Relaxed crystal structures

Mg17AuAl11 (Cm), relaxed in r2SCAN:
{"group": "Cm", "cell": {"a": 10.43, "b": 14.712, "c": 9.031, "beta": 125.21}, "sites": [["Mg", "2a", 0, 0, 0], ["Mg", "2a", 0.002, 0, 0.6559], ["Mg", "2a", 0.322, 0, 0.7162], ["Mg", "2a", 0.3452, 0, 0.3434], ["Mg", "2a", 0.6079, 0, 0.2948], ["Mg", "4b", 0.0165, 0.3022, 0.3183], ["Mg", "4b", 0.0445, 0.3599, 0.0015], ["Mg", "4b", 0.2016, 0.1994, 0.6856], ["Mg", "4b", 0.3284, 0.3283, 0.0016], ["Mg", "4b", 0.3439, 0.3413, 0.4012], ["Mg", "4b", 0.4494, 0.1548, 0.6083], ["Au", "2a", 0.6348, 0, 0.8271], ["Al", "2a", 0.8136, 0, 0.1802], ["Al", "4b", 0.0935, 0.0925, 0.3674], ["Al", "4b", 0.1845, 0.1829, 0.1859], ["Al", "4b", 0.2273, 0.4087, 0.6398], ["Al", "4b", 0.2775, 0.0905, 0.0006], ["Al", "4b", 0.498, 0.3167, 0.8147]]}

Mg17Al11Pb (Cm), relaxed in r2SCAN:
{"group": "Cm", "cell": {"a": 10.565, "b": 14.921, "c": 9.124, "beta": 125.38}, "sites": [["Mg", "2a", 0, 0, 0], ["Mg", "2a", 0.014, 0, 0.3509], ["Mg", "2a", 0.3106, 0, 0.0619], ["Mg", "2a", 0.3518, 0, 0.6869], ["Mg", "2a", 0.6097, 0, 0.6318], ["Mg", "4b", 0.0228, 0.3023, 0.6656], ["Mg", "4b", 0.0451, 0.3504, 0.3507], ["Mg", "4b", 0.2056, 0.2004, 0.0324], ["Mg", "4b", 0.3415, 0.3247, 0.3551], ["Mg", "4b", 0.35, 0.341, 0.7434], ["Mg", "4b", 0.4451, 0.1612, 0.943], ["Al", "2a", 0.8376, 0, 0.5581], ["Al", "4b", 0.0058, 0.1822, 0.1627], ["Al", "4b", 0.1049, 0.0937, 0.7158], ["Al", "4b", 0.1933, 0.182, 0.5331], ["Al", "4b", 0.2363, 0.4058, 0.975], ["Al", "4b", 0.2832, 0.0905, 0.3459], ["Pb", "2a", 0.6342, 0, 0.1745]]}

Mg17Al11Si (Cm), relaxed in r2SCAN:
{"group": "Cm", "cell": {"a": 10.453, "b": 14.781, "c": 9.015, "beta": 125.31}, "sites": [["Mg", "2a", 0, 0, 0], ["Mg", "2a", 0.001, 0, 0.6575], ["Mg", "2a", 0.3149, 0, 0.7123], ["Mg", "2a", 0.3436, 0, 0.3443], ["Mg", "2a", 0.6053, 0, 0.2851], ["Mg", "4b", 0.0145, 0.3016, 0.3158], ["Mg", "4b", 0.0384, 0.3556, 0.998], ["Mg", "4b", 0.1968, 0.1984, 0.6822], ["Mg", "4b", 0.3262, 0.3269, 0.9998], ["Mg", "4b", 0.3416, 0.3431, 0.3958], ["Mg", "4b", 0.4452, 0.1574, 0.6035], ["Al", "2a", 0.6371, 0, 0.8303], ["Al", "4b", 0.0883, 0.092, 0.3632], ["Al", "4b", 0.1819, 0.1832, 0.185], ["Al", "4b", 0.2259, 0.4077, 0.6355], ["Al", "4b", 0.2762, 0.0907, 0.0003], ["Al", "4b", 0.4966, 0.3169, 0.813], ["Si", "2a", 0.8172, 0, 0.1846]]}

Mg17HgAl11 (Cm), relaxed in r2SCAN:
{"group": "Cm", "cell": {"a": 10.477, "b": 14.774, "c": 9.077, "beta": 125.18}, "sites": [["Mg", "2a", 0, 0, 0], ["Mg", "2a", 0.003, 0, 0.3459], ["Mg", "2a", 0.3148, 0, 0.06], ["Mg", "2a", 0.3446, 0, 0.685], ["Mg", "2a", 0.607, 0, 0.6359], ["Mg", "4b", 0.0175, 0.3021, 0.6628], ["Mg", "4b", 0.0433, 0.3564, 0.3472], ["Mg", "4b", 0.2017, 0.2, 0.0302], ["Mg", "4b", 0.3319, 0.3267, 0.3487], ["Mg", "4b", 0.3449, 0.3415, 0.7443], ["Mg", "4b", 0.4458, 0.1571, 0.9476], ["Hg", "2a", 0.6279, 0, 0.1692], ["Al", "2a", 0.8213, 0, 0.5365], ["Al", "4b", -0.0003, 0.1839, 0.1599], ["Al", "4b", 0.0968, 0.093, 0.7135], ["Al", "4b", 0.1864, 0.1832, 0.5306], ["Al", "4b", 0.2296, 0.4072, 0.9793], ["Al", "4b", 0.2783, 0.0909, 0.3445]]}

Mg17Al11Sn (Cm), relaxed in r2SCAN:
{"group": "Cm", "cell": {"a": 10.534, "b": 14.852, "c": 9.106, "beta": 125.26}, "sites": [["Mg", "2a", 0, 0, 0], ["Mg", "2a", 0.0102, 0, 0.3486], ["Mg", "2a", 0.3116, 0, 0.0592], ["Mg", "2a", 0.3479, 0, 0.6854], ["Mg", "2a", 0.6077, 0, 0.6324], ["Mg", "4b", 0.0202, 0.3021, 0.6637], ["Mg", "4b", 0.0438, 0.3528, 0.3485], ["Mg", "4b", 0.2029, 0.1998, 0.0303], ["Mg", "4b", 0.3371, 0.325, 0.3515], ["Mg", "4b", 0.3475, 0.3416, 0.742], ["Mg", "4b", 0.4443, 0.1603, 0.9427], ["Al", "2a", 0.8291, 0, 0.546], ["Al", "4b", 0.0036, 0.1829, 0.162], ["Al", "4b", 0.1002, 0.0935, 0.713], ["Al", "4b", 0.1902, 0.1827, 0.5316], ["Al", "4b", 0.2338, 0.4059, 0.9761], ["Al", "4b", 0.2811, 0.0907, 0.3446], ["Sn", "2a", 0.6336, 0, 0.1696]]}

Mg17GaAl11 (Cm), relaxed in r2SCAN:
{"group": "Cm", "cell": {"a": 10.451, "b": 14.769, "c": 9.056, "beta": 125.29}, "sites": [["Mg", "2a", 0, 0, 0], ["Mg", "2a", 0.0004, 0, 0.3446], ["Mg", "2a", 0.3174, 0, 0.0594], ["Mg", "2a", 0.3433, 0, 0.6863], ["Mg", "2a", 0.6037, 0, 0.6332], ["Mg", "4b", 0.0153, 0.3015, 0.6621], ["Mg", "4b", 0.0412, 0.3563, 0.3464], ["Mg", "4b", 0.1993, 0.1989, 0.0291], ["Mg", "4b", 0.3276, 0.327, 0.3456], ["Mg", "4b", 0.3423, 0.3421, 0.7424], ["Mg", "4b", 0.4453, 0.1572, 0.9481], ["Ga", "2a", 0.6307, 0, 0.1636], ["Al", "2a", 0.8127, 0, 0.5235], ["Al", "4b", 0.0927, 0.0927, 0.7114], ["Al", "4b", 0.1841, 0.1833, 0.531], ["Al", "4b", 0.2262, 0.4075, 0.9795], ["Al", "4b", 0.2764, 0.0907, 0.3443], ["Al", "4b", 0.4979, 0.3164, 0.1597]]}

Mg17InAl11 (Cm), relaxed in r2SCAN:
{"group": "Cm", "cell": {"a": 10.503, "b": 14.84, "c": 9.106, "beta": 125.19}, "sites": [["Mg", "2a", 0, 0, 0], ["Mg", "2a", 0.0071, 0, 0.3475], ["Mg", "2a", 0.3121, 0, 0.0591], ["Mg", "2a", 0.3477, 0, 0.6865], ["Mg", "2a", 0.6066, 0, 0.6318], ["Mg", "4b", 0.019, 0.3019, 0.6626], ["Mg", "4b", 0.043, 0.3538, 0.3468], ["Mg", "4b", 0.2019, 0.1998, 0.0297], ["Mg", "4b", 0.3349, 0.3255, 0.3499], ["Mg", "4b", 0.3463, 0.3416, 0.7422], ["Mg", "4b", 0.4441, 0.1597, 0.9438], ["In", "2a", 0.6318, 0, 0.1683], ["Al", "2a", 0.8268, 0, 0.5422], ["Al", "4b", 0.0018, 0.1832, 0.1603], ["Al", "4b", 0.0996, 0.0934, 0.7136], ["Al", "4b", 0.1885, 0.183, 0.5306], ["Al", "4b", 0.2313, 0.4063, 0.9754], ["Al", "4b", 0.2797, 0.0907, 0.3446]]}

Mg17TlAl11 (Cm), relaxed in r2SCAN:
{"group": "Cm", "cell": {"a": 10.517, "b": 14.84, "c": 9.117, "beta": 125.2}, "sites": [["Mg", "2a", 0, 0, 0], ["Mg", "2a", 0.0087, 0, 0.3481], ["Mg", "2a", 0.3116, 0, 0.06], ["Mg", "2a", 0.3481, 0, 0.6846], ["Mg", "2a", 0.6087, 0, 0.6332], ["Mg", "4b", 0.0206, 0.3021, 0.6639], ["Mg", "4b", 0.044, 0.353, 0.3485], ["Mg", "4b", 0.2034, 0.2002, 0.0305], ["Mg", "4b", 0.3369, 0.3253, 0.3518], ["Mg", "4b", 0.3477, 0.3414, 0.7428], ["Mg", "4b", 0.4447, 0.1597, 0.9436], ["Tl", "2a", 0.6298, 0, 0.17], ["Al", "2a", 0.8302, 0, 0.5463], ["Al", "4b", 0.003, 0.1832, 0.1612], ["Al", "4b", 0.1016, 0.0934, 0.7145], ["Al", "4b", 0.1902, 0.1827, 0.5312], ["Al", "4b", 0.2331, 0.4063, 0.9759], ["Al", "4b", 0.2808, 0.0907, 0.3446]]}

Mg17AgAl11 (Cm), relaxed in r2SCAN:
{"group": "Cm", "cell": {"a": 10.454, "b": 14.746, "c": 9.041, "beta": 125.25}, "sites": [["Mg", "2a", 0, 0, 0], ["Mg", "2a", 0.0017, 0, 0.6548], ["Mg", "2a", 0.3197, 0, 0.7159], ["Mg", "2a", 0.346, 0, 0.346], ["Mg", "2a", 0.6054, 0, 0.2909], ["Mg", "4b", 0.0156, 0.3017, 0.3173], ["Mg", "4b", 0.0433, 0.3584, 0.0014], ["Mg", "4b", 0.2011, 0.1993, 0.6855], ["Mg", "4b", 0.3283, 0.3285, 0.0011], ["Mg", "4b", 0.3428, 0.3415, 0.4005], ["Mg", "4b", 0.4479, 0.1563, 0.6067], ["Ag", "2a", 0.6338, 0, 0.8241], ["Al", "2a", 0.814, 0, 0.1817], ["Al", "4b", 0.0929, 0.0924, 0.3676], ["Al", "4b", 0.1839, 0.1825, 0.1862], ["Al", "4b", 0.2274, 0.4084, 0.6368], ["Al", "4b", 0.2773, 0.0903, 0.0014], ["Al", "4b", 0.4984, 0.3172, 0.8147]]}

Mg17CdAl11 (Cm), relaxed in r2SCAN:
{"group": "Cm", "cell": {"a": 10.49, "b": 14.795, "c": 9.085, "beta": 125.18}, "sites": [["Mg", "2a", 0, 0, 0], ["Mg", "2a", 0.0029, 0, 0.3464], ["Mg", "2a", 0.3137, 0, 0.0596], ["Mg", "2a", 0.3456, 0, 0.688], ["Mg", "2a", 0.6051, 0, 0.6332], ["Mg", "4b", 0.0166, 0.3018, 0.6622], ["Mg", "4b", 0.0422, 0.3559, 0.3465], ["Mg", "4b", 0.2009, 0.1999, 0.0303], ["Mg", "4b", 0.3315, 0.3267, 0.3486], ["Mg", "4b", 0.3439, 0.3417, 0.7438], ["Mg", "4b", 0.4444, 0.1582, 0.9467], ["Cd", "2a", 0.6303, 0, 0.1683], ["Al", "2a", 0.8215, 0, 0.5374], ["Al", "4b", 0.0964, 0.093, 0.7138], ["Al", "4b", 0.1858, 0.1831, 0.5307], ["Al", "4b", 0.229, 0.407, 0.9772], ["Al", "4b", 0.278, 0.0908, 0.3453], ["Al", "4b", 0.4996, 0.3165, 0.1601]]}
